Relaxed crystal structures

NbNiTe2 (Pmna), relaxed in r2SCAN+rVV10:
{"group": "Pmna", "cell": {"a": 7.93, "b": 7.315, "c": 6.278}, "sites": [["Ni", "4h", 0, 0.1189, 0.143], ["Nb", "4e", 0.2945, 0, 0], ["Te", "4g", 0.25, 0.3175, 0.25], ["Te", "4h", 0, 0.221, 0.7508]]}

KNbTe2 (P63/mmc), relaxed in optB86b-vdW:
{"group": "P6_3/mmc", "cell": {"a": 3.83, "c": 17.48}, "sites": [["K", "2a", 0, 0, 0], ["Nb", "2b", 0, 0, 0.25], ["Te", "4f", "1/3", "2/3", 0.1495]]}

LiTaTe2 (P63/mmc), relaxed in r2SCAN+rVV10:
{"group": "P6_3/mmc", "cell": {"a": 3.751, "c": 14.694}, "sites": [["Li", "2a", 0, 0, 0], ["Ta", "2b", 0, 0, 0.25], ["Te", "4f", "1/3", "2/3", 0.1293]]}

CsScTe2 (P-3m1), relaxed in r2SCAN+rVV10:
{"group": "P-3m1", "cell": {"a": 4.298, "c": 8.921}, "sites": [["Cs", "1b", 0, 0, 0.5], ["Sc", "1a", 0, 0, 0], ["Te", "2d", "1/3", "2/3", 0.1811]]}

KNbTe2 (P-6m2), relaxed in r2SCAN+rVV10:
{"group": "P-6m2", "cell": {"a": 3.84, "c": 8.72}, "sites": [["K", "1b", 0, 0, 0.5], ["Nb", "1a", 0, 0, 0], ["Te", "2h", "1/3", "2/3", 0.2003]]}

BaPtTe2 (Cmcm), relaxed in r2SCAN+rVV10:
{"group": "Cmcm", "cell": {"a": 7.654, "b": 11.808, "c": 5.895}, "sites": [["Ba", "4c", 0, 0.3599, 0.25], ["Pt", "4a", 0, 0, 0], ["Te", "8g", 0.235, 0.1085, 0.25]]}

NaNbTe2 (P-6m2), relaxed in r2SCAN+rVV10:
{"group": "P-6m2", "cell": {"a": 3.786, "c": 8.14}, "sites": [["Na", "1b", 0, 0, 0.5], ["Nb", "1a", 0, 0, 0], ["Te", "2h", "1/3", "2/3", 0.2173]]}

NaNbTe2 (R3m), relaxed in r2SCAN+rVV10:
{"group": "R3m", "cell": {"a": 3.797, "c": 24.091}, "sites": [["Na", "3a", 0, 0, 0.1667], ["Nb", "3a", 0, 0, 0.001], ["Te", "3a", 0, 0, 0.7407], ["Te", "3a", 0, 0, 0.5943]]}

NaNbTe2 (P21/m), relaxed in r2SCAN+rVV10:
{"group": "P2_1/m", "cell": {"a": 6.71, "b": 3.777, "c": 8.234, "beta": 105.68}, "sites": [["Na", "2e", 0.2933, 0.25, 0.5128], ["Nb", "2e", 0.8206, 0.25, 0.0093], ["Te", "2e", 0.4827, 0.25, 0.1842], ["Te", "2e", 1.0007, 0.25, 0.7448]]}
